Relaxed point defects in AlSc2Cu3O6 (P-3m1)

Each is one defect in a periodic cell, named by the atoms that it adds and removes. Nearby atoms may have rearranged, and its site needn't be the most stable one. Unless it was free, the lattice is the bulk crystal's, which may come from another functional.

Cu in place of one O atom (Al9Cu28O53Sc18, charge -2, atomic moments summing to 0.7 μB), loosely relaxed in r2SCAN:
108
Lattice="9.2776 0 0 4.6388 8.0347 0 0 0 17.0779" pbc="T T T"
Al 6.288 0.056 0.005
Al 6.311 5.416 0.036
Al 7.812 2.832 0.125
Al 4.786 7.987 0.105
O 3.267 1.838 0.82
O 7.81 4.641 0.841
O 10.963 4.607 0.838
O 6.366 7.105 0.825
O 6.177 1.819 0.88
O 4.712 4.497 0.869
O 12.406 7.097 0.865
O 9.397 7.214 0.862
Cu 9.662 1.996 1.669
Cu 5.697 7.896 2.634
Cu 2.914 1.799 2.669
Cu 8.124 3.659 2.681
Cu 10.774 4.337 2.699
Cu 4.529 4.407 2.702
Cu 9.408 7.212 2.701
Cu 6.14 1.758 2.757
Cu 12.333 7.049 2.75
Cu 8.418 1.207 3.226
O 3.03 1.765 4.533
O 4.522 4.4 4.527
O 7.701 4.361 4.518
O 6.081 7.045 4.474
O 9.207 7.117 4.507
O 6.134 1.66 4.626
O 10.72 4.369 4.569
O 12.276 7.154 4.625
O 9.062 1.762 4.908
Sc 1.441 0.818 5.468
Sc 6.118 3.515 5.505
Sc 7.627 6.181 5.47
Sc 10.731 6.188 5.548
Sc 4.528 0.836 5.633
Sc 4.57 6.197 5.578
Sc 3.001 3.513 5.656
Sc 9.177 3.538 5.767
Sc 7.623 0.828 5.962
O 6.116 5.287 6.644
O 7.603 7.959 6.642
O 1.507 2.595 6.735
O 4.575 2.634 6.694
O 12.275 5.315 6.69
O 9.172 5.383 6.696
O 7.544 2.707 6.826
O 4.62 7.907 6.766
O 10.635 7.911 6.781
Cu 1.559 2.611 8.541
Cu 4.64 2.67 8.518
Cu 6.17 5.331 8.475
Cu 9.209 5.427 8.509
Cu 12.351 5.351 8.511
Cu 7.665 7.984 8.469
Cu 7.6 2.726 8.623
Cu 4.682 7.957 8.575
Cu 10.705 7.97 8.589
O 3.105 0.016 10.309
O 6.212 5.368 10.319
O 9.286 5.368 10.335
O 12.392 5.401 10.345
O 6.229 0.041 10.404
O 9.278 0.034 10.399
O 4.689 2.676 10.355
O 7.746 2.67 10.433
O 10.818 2.676 10.365
Sc 3.111 1.798 11.389
Sc 4.661 4.48 11.38
Sc 7.749 4.482 11.429
Sc 10.84 4.48 11.385
Sc 6.206 7.156 11.397
Sc 9.293 7.159 11.383
Sc 6.205 1.801 11.521
Sc 9.298 1.801 11.506
Sc 12.391 7.16 11.485
O 3.114 3.589 12.449
O 1.592 0.891 12.5
O 4.625 0.891 12.482
O 6.191 3.619 12.512
O 9.306 3.615 12.498
O 4.678 6.248 12.494
O 7.751 6.276 12.454
O 10.821 6.252 12.47
O 7.758 0.901 12.594
Cu 1.601 0.885 14.342
Cu 4.669 0.886 14.306
Cu 3.167 3.631 14.276
Cu 6.253 3.629 14.345
Cu 9.326 3.674 14.334
Cu 4.714 6.286 14.33
Cu 7.854 6.321 14.28
Cu 10.828 6.282 14.297
Cu 7.877 0.954 14.444
O 4.752 0.938 16.124
O 3.203 3.645 16.114
O 7.89 6.343 16.101
O 10.911 6.332 16.118
O 1.623 0.967 16.186
O 6.276 3.62 16.186
O 9.398 3.641 16.17
O 4.724 6.283 16.171
O 7.917 0.988 16.313
Al 1.721 2.805 16.98
Al 3.19 0.036 17.066
Al 4.75 2.718 17.064
Al 3.184 5.422 17.054
Al 9.362 5.437 17.067

Cu in place of one Al atom (Al8Cu28O54Sc18, charge -2), loosely relaxed in r2SCAN:
108
Lattice="9.2776 0 0 4.6388 8.0347 0 0 0 17.0779" pbc="T T T"
Al 6.179 0.003 0.001
Al 1.549 2.685 0.003
Al 7.73 2.687 0.003
Al 6.19 5.349 0.002
Al 3.089 5.351 0.003
Al 7.74 8.033 0.002
Al 4.639 2.68 0.054
O 9.277 2.057 0.918
O 7.744 4.471 0.875
O 10.814 4.473 0.876
O 6.417 7.004 0.915
O 12.143 7.012 0.914
O 9.28 7.131 0.875
O 3.133 1.809 0.969
O 6.145 1.811 0.97
O 4.638 4.417 0.969
Cu 9.275 1.936 2.727
Cu 7.746 4.473 2.724
Cu 10.806 4.477 2.724
Cu 6.315 7.063 2.724
Cu 9.278 7.12 2.723
Cu 12.234 7.063 2.725
Cu 3.137 1.811 2.787
Cu 6.14 1.814 2.788
Cu 4.64 4.411 2.787
O 3.101 1.79 4.617
O 6.173 1.793 4.62
O 9.279 1.774 4.564
O 4.639 4.45 4.619
O 7.711 4.453 4.572
O 10.841 4.452 4.572
O 6.177 7.148 4.561
O 12.376 7.145 4.562
O 9.276 7.162 4.57
Sc 1.542 0.886 5.629
Sc 7.734 0.889 5.624
Sc 9.274 3.567 5.597
Sc 4.64 6.254 5.621
Sc 7.726 6.251 5.598
Sc 10.822 6.251 5.598
Sc 4.635 0.889 5.675
Sc 3.09 3.568 5.675
Sc 6.186 3.571 5.681
O 7.749 2.672 6.718
O 10.802 2.674 6.715
O 6.189 5.374 6.717
O 9.274 5.354 6.677
O 12.361 5.373 6.712
O 7.719 8.017 6.719
O 10.833 8.018 6.715
O 13.913 8.032 6.714
O 4.636 2.675 6.756
Cu 0.001 0.002 8.539
Cu 3.072 0.001 8.543
Cu 6.207 0.002 8.539
Cu 7.744 2.661 8.541
Cu 10.813 2.661 8.54
Cu 3.105 5.376 8.536
Cu 6.174 5.377 8.54
Cu 9.279 5.358 8.501
Cu 4.639 2.68 8.578
O 9.283 5.361 10.323
O 0.005 0.005 10.366
O 3.085 0.02 10.366
O 6.198 0.02 10.363
O 1.557 2.665 10.363
O 4.643 2.683 10.402
O 7.728 2.664 10.364
O 3.115 5.361 10.359
O 6.168 5.363 10.363
Sc 7.734 4.469 11.4
Sc 10.829 4.468 11.404
Sc 9.281 7.145 11.407
Sc 12.377 7.146 11.448
Sc 3.092 1.79 11.483
Sc 6.191 1.787 11.483
Sc 9.282 1.785 11.457
Sc 4.64 4.471 11.483
Sc 6.185 7.147 11.456
O 1.541 0.891 12.518
O 4.641 0.875 12.51
O 7.742 0.888 12.515
O 3.076 3.585 12.511
O 6.206 3.585 12.508
O 9.279 3.587 12.462
O 7.743 6.245 12.464
O 10.818 6.246 12.463
O 4.639 6.264 12.517
Cu 9.278 3.626 14.294
Cu 7.779 6.223 14.295
Cu 10.78 6.225 14.294
Cu 4.641 0.915 14.358
Cu 1.682 0.973 14.355
Cu 7.603 0.974 14.352
Cu 3.111 3.564 14.359
Cu 6.17 3.566 14.357
Cu 4.642 6.098 14.353
O 9.278 3.62 16.112
O 7.774 6.227 16.112
O 10.785 6.229 16.112
O 4.639 0.906 16.206
O 1.779 1.027 16.164
O 7.496 1.036 16.161
O 3.102 3.565 16.207
O 6.174 3.567 16.206
O 4.642 5.975 16.162
Al 9.279 5.357 17.029
Cu 4.639 8.031 17.035

Sc in place of one O atom (Al9Cu27O53Sc19, charge +1), loosely relaxed in r2SCAN:
108
Lattice="9.2776 0 0 4.6388 8.0347 0 0 0 17.0779" pbc="T T T"
Al 1.609 2.615 0.032
Al 4.662 2.554 0.015
Al 9.301 5.235 0.019
Al 7.78 7.904 -0.002
Al 10.845 7.892 -0.002
Al 7.717 2.532 0.14
Al 4.715 7.809 0.101
O 6.357 6.913 0.817
O 6.107 1.62 0.88
O 3.14 1.689 0.86
O 4.672 4.36 0.874
O 12.331 6.905 0.853
O 9.328 7.048 0.877
O 10.6 4.237 1.134
O 7.8 4.497 1.122
Cu 9.036 1.384 2.101
Cu 3.047 1.697 2.697
Cu 6.213 1.67 2.712
Cu 4.633 4.528 2.709
Cu 11.434 4.993 2.744
Cu 9.308 7.135 2.728
Cu 12.559 7.169 2.704
Cu 5.791 7.641 2.677
Sc 9.069 3.776 2.815
Cu 7.066 5.549 2.776
O 9.188 2.105 4.388
O 7.797 4.55 4.409
O 3.136 1.888 4.504
O 6.145 1.85 4.517
O 10.694 4.479 4.478
O 4.602 4.586 4.531
O 6.177 7.1 4.532
O 9.248 7.246 4.548
O 12.418 7.211 4.552
Sc 1.49 0.982 5.303
Sc 7.726 0.998 5.536
Sc 6.178 3.658 5.504
Sc 10.816 6.336 5.529
Sc 3.068 3.641 5.607
Sc 4.617 0.975 5.706
Sc 7.721 6.352 5.662
Sc 4.64 6.345 5.757
Sc 9.269 3.645 5.875
O 2.995 0.118 6.636
O 9.302 0.179 6.622
O 6.211 0.067 6.659
O 1.562 2.67 6.66
O 7.649 2.745 6.694
O 4.643 2.802 6.666
O 6.211 5.372 6.693
O 12.307 5.412 6.68
O 9.297 5.491 6.72
Cu 3.006 0.103 8.481
Cu 6.221 0.059 8.501
Cu 9.313 0.137 8.482
Cu 1.559 2.612 8.51
Cu 4.653 2.721 8.513
Cu 7.683 2.682 8.538
Cu 6.197 5.314 8.528
Cu 9.305 5.385 8.545
Cu 12.334 5.351 8.519
O 4.646 8.034 10.329
O 7.73 8.028 10.318
O 10.845 8.03 10.337
O 1.544 2.651 10.356
O 4.654 2.655 10.354
O 7.741 2.652 10.376
O 3.097 5.324 10.353
O 6.198 5.318 10.359
O 9.287 5.31 10.365
Sc 3.096 1.761 11.429
Sc 4.647 4.435 11.437
Sc 6.193 7.124 11.401
Sc 9.287 7.121 11.378
Sc 12.378 7.121 11.415
Sc 6.195 1.761 11.459
Sc 9.286 1.758 11.465
Sc 7.739 4.435 11.461
Sc 10.831 4.435 11.45
O 1.556 0.857 12.546
O 4.639 0.852 12.489
O 3.101 3.539 12.522
O 6.19 3.544 12.548
O 4.65 6.236 12.485
O 7.745 6.243 12.477
O 10.825 6.235 12.498
O 7.742 0.855 12.555
O 9.287 3.541 12.559
Cu 4.64 0.803 14.309
Cu 7.832 6.119 14.296
Cu 10.811 6.103 14.329
Cu 4.68 6.227 14.307
Cu 7.834 0.845 14.41
Cu 1.454 0.881 14.4
Cu 9.262 3.427 14.409
Cu 3.033 3.528 14.35
Cu 6.295 3.493 14.383
O 4.641 0.771 16.147
O 7.842 6.052 16.138
O 3.061 3.529 16.227
O 10.849 6.022 16.195
O 4.708 6.136 16.154
O 7.823 0.775 16.303
O 1.466 0.85 16.298
O 9.268 3.377 16.307
O 6.283 3.473 16.262
Al 3.215 5.286 16.963
Al 6.289 5.237 17.055

Sc in place of one O atom (Al9Cu27O53Sc19, charge +3), loosely relaxed in r2SCAN:
108
Lattice="9.2776 0 0 4.6388 8.0347 0 0 0 17.0779" pbc="T T T"
Al 1.548 2.665 0.007
Al 7.731 2.664 0.008
Al 4.638 8.019 -0.001
O 3.097 1.773 0.895
O 6.183 1.773 0.898
O 9.278 1.768 0.929
O 4.64 4.45 0.865
O 7.728 4.452 0.894
O 10.829 4.453 0.892
O 6.185 7.121 0.885
O 9.277 7.124 0.865
O 12.371 7.12 0.886
Cu 3.053 1.753 2.741
Cu 6.241 1.757 2.746
Cu 4.652 4.339 2.698
Cu 7.727 4.384 2.741
Cu 10.833 4.396 2.738
Cu 9.283 7.086 2.701
Cu 12.382 7.147 2.729
Cu 6.177 7.154 2.727
Cu 9.28 1.698 2.791
O 4.662 4.255 4.535
O 9.293 7.043 4.529
O 3.042 1.716 4.594
O 6.26 1.727 4.602
O 7.721 4.35 4.594
O 10.851 4.367 4.587
O 6.199 7.13 4.572
O 12.369 7.124 4.576
O 9.288 1.653 4.666
Sc 4.649 6.082 5.33
Sc 4.651 0.805 5.52
Sc 9.295 3.494 5.601
Sc 7.749 6.174 5.593
Sc 10.827 6.173 5.624
Sc 1.588 0.819 5.699
Sc 7.712 0.816 5.689
Sc 3.096 3.481 5.674
Sc 6.212 3.479 5.719
O 4.646 2.559 6.724
O 3.166 5.321 6.659
O 6.129 5.333 6.655
O 9.277 5.272 6.697
O 7.787 7.947 6.685
O 10.791 7.954 6.691
O 1.521 2.599 6.846
O 7.807 2.575 6.896
Cu 4.662 7.455 7.818
Cu 4.647 2.683 8.532
Cu 2.18 3.118 8.546
Cu 3.185 5.414 8.483
Cu 6.088 5.44 8.477
Cu 9.259 5.385 8.509
Cu 7.727 7.999 8.496
Cu 10.809 7.991 8.502
Cu 7.106 3.221 8.551
Sc 9.243 1.776 8.914
O 3.099 0.072 10.309
O 6.159 0.073 10.313
O 9.261 0.276 10.298
O 7.856 2.672 10.265
O 10.672 2.666 10.256
O 4.631 2.787 10.34
O 3.125 5.409 10.306
O 6.134 5.412 10.3
O 9.264 5.443 10.323
Sc 6.169 7.226 11.325
Sc 12.365 7.222 11.33
Sc 3.088 1.844 11.383
Sc 6.168 1.845 11.387
Sc 7.72 4.552 11.381
Sc 10.813 4.55 11.367
Sc 9.268 7.214 11.483
Sc 4.629 4.545 11.557
Sc 9.266 1.843 11.875
O 7.676 6.311 12.442
O 10.854 6.306 12.442
O 4.63 6.389 12.447
O 1.622 0.91 12.518
O 7.633 0.909 12.521
O 4.627 0.993 12.465
O 3.028 3.613 12.455
O 6.226 3.614 12.462
O 9.27 3.739 12.514
Cu 4.635 0.927 14.315
Cu 3.051 3.586 14.309
Cu 6.218 3.586 14.315
Cu 4.637 6.321 14.301
Cu 7.7 6.272 14.297
Cu 10.841 6.273 14.297
Cu 1.599 0.883 14.354
Cu 7.663 0.877 14.356
Cu 9.278 3.664 14.354
O 7.727 6.233 16.15
O 10.827 6.234 16.15
O 1.541 0.883 16.189
O 4.64 0.884 16.163
O 7.734 0.882 16.19
O 3.086 3.555 16.156
O 6.192 3.553 16.16
O 9.278 3.552 16.189
O 4.638 6.245 16.151
Al 4.639 2.664 17.058
Al 3.092 5.342 17.052
Al 6.185 5.342 17.053
Al 9.278 5.342 17.063
Al 7.731 8.019 17.063
Al 10.824 8.019 17.065

Sc in place of one O atom (Al9Cu27O53Sc19, charge +5), loosely relaxed in r2SCAN:
108
Lattice="9.2776 0 0 4.6388 8.0347 0 0 0 17.0779" pbc="T T T"
O 3.157 1.776 0.845
O 6.244 7.049 0.823
O 6.247 1.791 0.928
O 4.7 4.427 0.876
O 7.774 4.388 0.909
O 10.909 4.409 0.858
O 9.338 7.106 0.88
O 12.465 7.107 0.864
Cu 5.516 1.483 2.676
Cu 3.015 1.81 2.677
Cu 4.687 4.437 2.71
Cu 10.808 4.372 2.702
Cu 7.794 5.123 2.659
Cu 6.187 7.048 2.655
Cu 9.292 7.14 2.695
Cu 12.51 7.284 2.703
Cu 9.885 1.144 2.924
Sc 7.715 2.656 3.27
O 7.704 4.357 4.441
O 3.013 1.781 4.497
O 6.249 1.868 4.451
O 9.099 1.895 4.52
O 4.674 4.458 4.528
O 10.726 4.453 4.524
O 6.15 7.224 4.473
O 9.252 7.178 4.487
O 12.353 7.264 4.528
Sc 3.059 3.602 5.543
Sc 4.598 0.915 5.589
Sc 4.604 6.274 5.56
Sc 7.702 6.28 5.556
Sc 10.806 6.272 5.564
Sc 1.538 0.911 5.74
Sc 6.109 3.624 5.835
Sc 9.291 3.625 5.842
Sc 7.697 0.871 5.873
O 12.343 5.38 6.612
O 7.726 8.032 6.649
O 6.087 0.004 6.682
O 1.567 2.698 6.711
O 4.559 2.663 6.664
O 6.176 5.448 6.659
O 9.227 5.45 6.664
O 4.645 8.019 6.718
O 7.694 2.714 6.754
Cu 4.587 2.609 8.51
Cu 6.229 5.446 8.507
Cu 9.248 5.427 8.516
Cu 12.344 5.385 8.464
Cu 7.739 8.019 8.514
Cu 10.764 8.023 8.532
Cu 1.561 2.658 8.558
Cu 7.718 2.686 8.592
Cu 4.667 8.029 8.565
O 6.203 0.003 10.347
O 4.657 2.629 10.323
O 6.239 5.375 10.32
O 9.288 5.353 10.335
O 12.361 5.372 10.286
O 7.746 8.031 10.34
O 0.022 0.014 10.379
O 1.551 2.658 10.372
O 7.761 2.663 10.398
Sc 4.653 4.458 11.298
Sc 3.107 1.772 11.444
Sc 7.756 4.461 11.443
Sc 10.837 4.465 11.412
Sc 6.207 7.143 11.446
Sc 9.298 7.135 11.423
Sc 12.38 7.137 11.425
Sc 6.201 1.772 11.456
Sc 9.296 1.779 11.491
O 4.65 0.878 12.52
O 3.13 3.586 12.45
O 6.169 3.586 12.458
O 4.649 6.209 12.452
O 7.753 6.245 12.516
O 10.84 6.238 12.507
O 1.571 0.88 12.569
O 7.742 0.873 12.566
O 9.303 3.579 12.554
Cu 4.687 0.864 14.332
Cu 3.189 3.597 14.255
Cu 6.153 3.595 14.259
Cu 4.662 6.151 14.255
Cu 7.802 6.211 14.325
Cu 10.867 6.224 14.323
Cu 1.478 0.933 14.393
Cu 7.87 0.928 14.385
Cu 9.328 3.443 14.375
O 3.207 3.568 16.115
O 6.195 3.564 16.124
O 4.689 6.147 16.114
O 4.718 0.865 16.194
O 7.812 6.182 16.184
O 10.899 6.217 16.188
O 1.464 0.928 16.306
O 7.888 0.941 16.301
O 9.331 3.4 16.291
Al 1.767 2.737 16.91
Al 7.637 2.74 16.883
Al 4.69 7.81 16.913
Al 4.698 2.661 17.024
Al 3.161 5.314 17.038
Al 6.23 5.306 17.011
Al 9.362 5.317 17.043
Al 7.811 7.984 17.042
Al 10.893 8 17.055

Sc in place of one O atom (Al9Cu27O53Sc19, charge -1, atomic moments summing to 1.4 μB), loosely relaxed in r2SCAN:
108
Lattice="9.2776 0 0 4.6388 8.0347 0 0 0 17.0779" pbc="T T T"
Al 1.551 2.666 0.03
Al 7.731 2.667 0.013
O 9.277 7.129 0.849
O 3.099 1.776 0.927
O 6.177 1.771 0.887
O 9.275 1.766 0.923
O 4.633 4.45 0.867
O 7.727 4.464 0.873
O 10.833 4.459 0.902
O 6.191 7.122 0.868
O 12.365 7.122 0.857
Cu 6.221 1.727 2.747
Cu 4.562 4.284 2.713
Cu 7.728 4.404 2.721
Cu 6.226 7.141 2.717
Cu 9.251 7.081 2.696
Cu 12.337 7.162 2.702
Cu 9.252 1.678 2.798
Cu 3.041 1.801 2.812
Cu 10.868 4.35 2.769
O 4.552 4.221 4.536
O 7.71 4.368 4.539
O 9.24 7.015 4.504
O 6.229 7.092 4.536
O 12.322 7.127 4.515
O 9.247 1.598 4.641
O 6.235 1.67 4.572
O 10.865 4.31 4.609
O 2.989 1.757 4.663
Sc 4.622 6.095 5.276
Sc 4.615 0.785 5.582
Sc 9.257 3.44 5.552
Sc 6.17 3.452 5.618
Sc 10.804 6.173 5.602
Sc 7.728 6.157 5.692
Sc 1.538 0.748 5.784
Sc 7.688 0.756 5.836
Sc 3.04 3.466 5.944
O 6.095 5.269 6.608
O 3.172 5.421 6.605
O 4.697 2.538 6.727
O 9.287 5.211 6.674
O 7.805 7.915 6.69
O 10.697 7.895 6.674
O 7.724 2.641 6.771
O 10.602 2.502 6.92
Cu 4.619 7.45 7.769
Cu 4.6 2.926 8.534
Cu 7.16 3.031 8.543
Cu 9.366 5.232 8.49
Cu 6.052 5.42 8.472
Cu 3.213 5.459 8.49
Cu 6.893 7.89 8.47
Cu 11.675 8.033 8.468
Cu 2.155 3.297 8.577
Sc 9.385 1.63 8.84
O 3.152 0.104 10.248
O 6.156 0.105 10.269
O 7.868 2.703 10.315
O 10.675 2.674 10.336
O 6.157 5.364 10.338
O 9.292 5.437 10.3
O 4.669 2.851 10.379
O 3.182 5.423 10.379
O 9.295 0.36 10.518
Sc 6.2 7.254 11.206
Sc 12.384 7.272 11.243
Sc 3.109 1.857 11.297
Sc 6.197 1.86 11.318
Sc 10.849 4.56 11.338
Sc 7.747 4.554 11.361
Sc 9.292 7.248 11.371
Sc 4.654 4.569 11.601
Sc 9.3 1.866 11.893
O 4.645 1 12.446
O 7.714 6.342 12.421
O 10.86 6.338 12.431
O 1.687 0.931 12.542
O 7.627 0.942 12.55
O 3.043 3.612 12.489
O 6.266 3.618 12.503
O 4.67 6.432 12.464
O 9.303 3.79 12.553
Cu 4.632 0.933 14.285
Cu 3.051 3.559 14.321
Cu 6.236 3.581 14.328
Cu 7.72 6.305 14.264
Cu 10.835 6.291 14.27
Cu 4.668 6.352 14.292
Cu 1.674 0.883 14.357
Cu 7.634 0.887 14.358
Cu 9.301 3.709 14.37
O 7.729 6.24 16.136
O 10.823 6.23 16.142
O 1.554 0.893 16.202
O 4.63 0.895 16.156
O 7.733 0.891 16.196
O 3.082 3.549 16.177
O 6.189 3.557 16.177
O 9.286 3.557 16.207
O 4.643 6.244 16.152
Al 6.186 5.347 17.047
Al 4.634 2.664 17.073
Al 3.091 5.341 17.053
Al 9.279 5.348 17.057
Al 4.642 8.024 17.074
Al 7.734 8.027 17.064
Al 10.82 8.025 17.054

Sc in place of one O atom (Al9Cu27O53Sc19, charge -3), loosely relaxed in r2SCAN:
108
Lattice="9.2776 0 0 4.6388 8.0347 0 0 0 17.0779" pbc="T T T"
Al 1.561 2.66 0.014
Al 4.641 2.663 0.008
Al 7.738 2.658 0
Al 4.65 8.014 0.001
O 9.288 7.121 0.832
O 3.106 1.772 0.915
O 6.189 1.761 0.875
O 9.281 1.764 0.897
O 4.638 4.449 0.897
O 7.741 4.457 0.856
O 10.838 4.455 0.883
O 6.197 7.116 0.891
O 12.377 7.117 0.875
Cu 6.245 1.733 2.744
Cu 7.739 4.372 2.703
Cu 9.27 7.09 2.673
Cu 9.213 1.702 2.775
Cu 3.102 1.86 2.807
Cu 10.925 4.328 2.754
Cu 4.546 4.367 2.796
Cu 6.163 7.059 2.76
Cu 12.444 7.115 2.753
O 7.749 4.352 4.516
O 9.232 7.047 4.47
O 6.261 1.643 4.57
O 9.229 1.612 4.611
O 3.025 1.768 4.65
O 10.877 4.253 4.587
O 4.577 4.359 4.649
O 6.178 7.016 4.592
O 12.479 7.112 4.586
Sc 6.178 3.453 5.542
Sc 10.849 6.16 5.455
Sc 4.636 0.787 5.618
Sc 9.275 3.438 5.569
Sc 1.548 0.754 5.685
Sc 7.769 6.144 5.679
Sc 4.679 6.139 5.768
Sc 7.713 0.753 5.862
Sc 3.049 3.462 6.004
O 9.345 5.228 6.632
O 12.301 5.383 6.62
O 10.709 7.847 6.633
O 4.752 2.532 6.727
O 6.299 5.137 6.675
O 7.783 7.927 6.673
O 10.567 2.432 6.893
O 7.793 2.622 6.869
Cu 4.569 7.517 8.03
Cu 4.524 2.999 8.536
Cu 6.98 3.267 8.538
Cu 9.505 5.199 8.467
Cu 3.256 5.426 8.509
Cu 5.916 5.53 8.513
Cu 6.922 7.846 8.451
Cu 11.556 7.979 8.453
Sc 9.219 1.867 8.619
Cu 2.141 3.319 8.595
O 3.142 0.109 10.234
O 6.137 0.099 10.269
O 10.649 2.631 10.329
O 7.835 2.74 10.257
O 9.257 5.453 10.284
O 9.238 0.341 10.383
O 4.641 2.861 10.403
O 6.147 5.313 10.404
O 3.216 5.439 10.43
Sc 6.16 7.248 11.11
Sc 10.845 4.546 11.241
Sc 3.081 1.854 11.3
Sc 6.183 1.867 11.275
Sc 12.371 7.269 11.253
Sc 7.745 4.559 11.39
Sc 9.27 7.239 11.371
Sc 4.641 4.569 11.65
Sc 9.288 1.856 11.761
O 4.634 0.998 12.436
O 10.835 6.319 12.421
O 7.69 6.36 12.417
O 1.634 0.903 12.499
O 7.624 0.953 12.516
O 3.002 3.604 12.492
O 6.269 3.588 12.522
O 9.318 3.759 12.519
O 4.669 6.462 12.472
Cu 1.642 0.842 14.328
Cu 4.617 0.922 14.276
Cu 7.655 0.892 14.333
Cu 3.011 3.532 14.318
Cu 6.254 3.543 14.336
Cu 9.327 3.664 14.337
Cu 7.69 6.348 14.261
Cu 10.822 6.289 14.261
Cu 4.703 6.415 14.3
O 7.726 6.241 16.141
O 10.841 6.23 16.139
O 1.562 0.877 16.197
O 4.637 0.892 16.153
O 7.739 0.876 16.185
O 3.098 3.547 16.176
O 6.188 3.555 16.185
O 9.296 3.554 16.188
O 4.655 6.24 16.163
Al 9.289 5.343 17.042
Al 3.106 5.337 17.07
Al 6.188 5.343 17.065
Al 7.738 8.022 17.06
Al 10.832 8.019 17.05

Sc in place of one O atom (Al9Cu27O53Sc19, charge +2, atomic moments summing to 0.7 μB), loosely relaxed in r2SCAN:
108
Lattice="9.2776 0 0 4.6388 8.0347 0 0 0 17.0779" pbc="T T T"
Al 7.727 2.67 0.02
O 3.095 1.777 0.875
O 6.184 1.781 0.927
O 9.279 1.771 0.915
O 4.643 4.448 0.878
O 7.724 4.453 0.918
O 10.828 4.455 0.887
O 6.186 7.13 0.862
O 9.275 7.132 0.864
O 12.368 7.127 0.886
Cu 3.071 1.746 2.716
Cu 4.722 4.305 2.718
Cu 10.828 4.41 2.734
Cu 9.305 7.101 2.701
Cu 6.197 7.173 2.696
Cu 12.363 7.161 2.728
Cu 9.292 1.703 2.773
Cu 6.257 1.823 2.794
Cu 7.692 4.343 2.78
O 6.223 7.149 4.523
O 9.338 7.05 4.524
O 3.073 1.705 4.551
O 9.323 1.651 4.636
O 4.746 4.239 4.555
O 7.699 4.312 4.64
O 10.854 4.395 4.572
O 12.365 7.122 4.567
O 6.299 1.791 4.66
Sc 4.674 6.084 5.281
Sc 4.683 0.827 5.512
Sc 7.765 6.176 5.544
Sc 3.127 3.488 5.602
Sc 9.316 3.486 5.597
Sc 1.623 0.826 5.69
Sc 7.75 0.821 5.681
Sc 10.846 6.174 5.679
Sc 6.246 3.495 5.965
O 3.201 5.311 6.637
O 6.125 5.461 6.642
O 4.585 2.54 6.718
O 9.271 5.27 6.687
O 7.817 7.941 6.66
O 10.819 7.974 6.695
O 1.581 2.616 6.78
O 7.97 2.481 6.963
Cu 4.849 7.433 7.782
Cu 4.667 2.777 8.536
Cu 2.185 3.01 8.523
Cu 3.229 5.377 8.471
Cu 6.074 5.378 8.498
Cu 9.19 5.375 8.501
Cu 7.673 7.992 8.478
Cu 10.778 8.014 8.507
Cu 7.073 3.215 8.581
Sc 9.187 1.751 8.873
O 10.653 2.658 10.24
O 3.081 0.056 10.306
O 6.123 0.062 10.319
O 9.235 0.263 10.307
O 7.863 2.633 10.299
O 6.086 5.422 10.347
O 9.239 5.449 10.318
O 12.387 5.403 10.303
O 4.596 2.8 10.369
Sc 7.693 4.539 11.344
Sc 10.788 4.539 11.336
Sc 6.14 7.226 11.318
Sc 12.342 7.217 11.315
Sc 3.06 1.843 11.353
Sc 6.144 1.845 11.368
Sc 9.241 7.205 11.502
Sc 4.603 4.538 11.581
Sc 9.236 1.842 11.853
O 7.652 6.294 12.448
O 10.835 6.291 12.443
O 1.601 0.915 12.516
O 7.606 0.904 12.526
O 4.601 0.992 12.466
O 2.984 3.605 12.462
O 6.214 3.606 12.472
O 9.248 3.738 12.508
O 4.595 6.397 12.465
Cu 1.59 0.896 14.345
Cu 4.634 0.934 14.312
Cu 3.027 3.59 14.309
Cu 6.218 3.581 14.32
Cu 9.259 3.677 14.347
Cu 4.616 6.323 14.309
Cu 7.695 6.253 14.296
Cu 10.832 6.266 14.295
Cu 7.637 0.882 14.356
O 1.539 0.891 16.179
O 4.649 0.893 16.164
O 7.723 0.89 16.194
O 3.087 3.565 16.158
O 6.194 3.555 16.17
O 9.269 3.562 16.189
O 4.633 6.24 16.158
O 7.729 6.227 16.152
O 10.825 6.238 16.152
Al 1.544 2.671 17.075
Al 4.642 2.67 17.064
Al 3.091 5.346 17.056
Al 6.186 5.341 17.061
Al 9.275 5.345 17.067
Al 4.634 8.025 17.07
Al 7.733 8.024 17.053
Al 10.823 8.026 17.072
